Relaxed structures: Ca2Ni3P4

In Ca2Ni3P4, one Ni atom in 12 (site 1 of 3) was replaced by Co or Pt. All runs used one cell of 36 atoms, in which the atoms and the lattice relaxed.

Ca2Ni3P4 (P-4m2), relaxed in HSE06:
{"group": "P-4m2", "cell": {"a": 3.881, "c": 9.106}, "sites": [["Ca", "2g", 0, 0.5, 0.2627], ["Ni", "1a", 0, 0, 0], ["Ni", "1b", 0.5, 0.5, 0], ["Ni", "1c", 0.5, 0.5, 0.5], ["P", "2g", 0, 0.5, 0.6255], ["P", "2g", 0, 0.5, 0.8692]]}

Co substituting for Ni (site 1 of 3) in Ca2Ni3P4 (P-4m2), 1 in 12, relaxed in r2SCAN:
{"group": "I-4m2", "cell": {"a": 7.749, "c": 18.316}, "sites": [["Ca", "8i", 0, 0.2498, 0.6314], ["Ca", "8i", 0, 0.2513, 0.1322], ["Co", "2a", 0, 0, 0], ["Ni", "2b", 0, 0, 0.5], ["Ni", "4f", 0, 0.5, 0.5007], ["Ni", "8g", 0.247, 0.247, 0], ["Ni", "8h", 0.2498, 0.2502, 0.75], ["P", "8i", 0, 0.2461, 0.9353], ["P", "8i", 0, 0.2492, 0.3117], ["P", "8i", 0, 0.2496, 0.4354], ["P", "8i", 0, 0.2508, 0.8118]]}

Co substituting for Ni (site 1 of 3) in Ca2Ni3P4 (P-4m2), 1 in 12, relaxed in PBEsol:
{"group": "I-4m2", "cell": {"a": 7.691, "c": 18.196}, "sites": [["Ca", "8i", 0, 0.2499, 0.631], ["Ca", "8i", 0, 0.2512, 0.1316], ["Co", "2a", 0, 0, 0], ["Ni", "2b", 0, 0, 0.5], ["Ni", "4f", 0, 0.5, 0.5007], ["Ni", "8g", 0.2478, 0.2478, 0], ["Ni", "8h", 0.2498, 0.2502, 0.75], ["P", "8i", 0, 0.2461, 0.9351], ["P", "8i", 0, 0.2494, 0.3108], ["P", "8i", 0, 0.2497, 0.4351], ["P", "8i", 0, 0.2506, 0.8109]]}

Co substituting for Ni (site 1 of 3) in Ca2Ni3P4 (P-4m2), 1 in 12, relaxed in HSE06:
{"group": "I-4m2", "cell": {"a": 7.756, "c": 18.188}, "sites": [["Ca", "8i", 0, 0.2488, 0.6308], ["Ca", "8i", 0, 0.2518, 0.1323], ["Co", "2a", 0, 0, 0], ["Ni", "2b", 0, 0, 0.5], ["Ni", "4f", 0, 0.5, 0.5008], ["Ni", "8g", 0.2422, 0.2422, 0], ["Ni", "8h", 0.2497, 0.2503, 0.75], ["P", "8i", 0, 0.2465, 0.9341], ["P", "8i", 0, 0.2484, 0.3125], ["P", "8i", 0, 0.249, 0.4353], ["P", "8i", 0, 0.2523, 0.8124]]}

Pt substituting for Ni (site 1 of 3) in Ca2Ni3P4 (P-4m2), 1 in 12, relaxed in r2SCAN:
{"group": "I-4m2", "cell": {"a": 7.796, "c": 18.363}, "sites": [["Ca", "8i", 0, 0.2461, 0.6324], ["Ca", "8i", 0, 0.2514, 0.1331], ["Ni", "2b", 0, 0, 0.5], ["Ni", "4f", 0, 0.5, 0.5003], ["Ni", "8g", 0.2482, 0.2482, 0], ["Ni", "8h", 0.25, 0.25, 0.75], ["P", "8i", 0, 0.2492, 0.4355], ["P", "8i", 0, 0.2505, 0.3117], ["P", "8i", 0, 0.2522, 0.811], ["P", "8i", 0, 0.2634, 0.932], ["Pt", "2a", 0, 0, 0]]}

Pt substituting for Ni (site 1 of 3) in Ca2Ni3P4 (P-4m2), 1 in 12, relaxed in PBEsol:
{"group": "I-4m2", "cell": {"a": 7.738, "c": 18.243}, "sites": [["Ca", "8i", 0, 0.2461, 0.6319], ["Ca", "8i", 0, 0.2515, 0.1327], ["Ni", "2b", 0, 0, 0.5], ["Ni", "4f", 0, 0.5, 0.0001], ["Ni", "8g", 0.2486, 0.2486, 0], ["Ni", "8h", 0.25, 0.25, 0.25], ["P", "8i", 0, 0.2492, 0.4352], ["P", "8i", 0, 0.2507, 0.3108], ["P", "8i", 0, 0.2522, 0.8099], ["P", "8i", 0, 0.2634, 0.9318], ["Pt", "2a", 0, 0, 0]]}

Pt substituting for Ni (site 1 of 3) in Ca2Ni3P4 (P-4m2), 1 in 12, relaxed in HSE06:
{"group": "I-4m2", "cell": {"a": 7.801, "c": 18.259}, "sites": [["Ca", "8i", 0, 0.2453, 0.6318], ["Ca", "8i", 0, 0.2519, 0.1334], ["Ni", "2b", 0, 0, 0.5], ["Ni", "4f", 0, 0.5, 0.5004], ["Ni", "8g", 0.2447, 0.2447, 0], ["Ni", "8h", 0.2496, 0.2504, 0.75], ["P", "8i", 0, 0.2482, 0.4351], ["P", "8i", 0, 0.2493, 0.3126], ["P", "8i", 0, 0.2545, 0.8116], ["P", "8i", 0, 0.2645, 0.9317], ["Pt", "2a", 0, 0, 0]]}
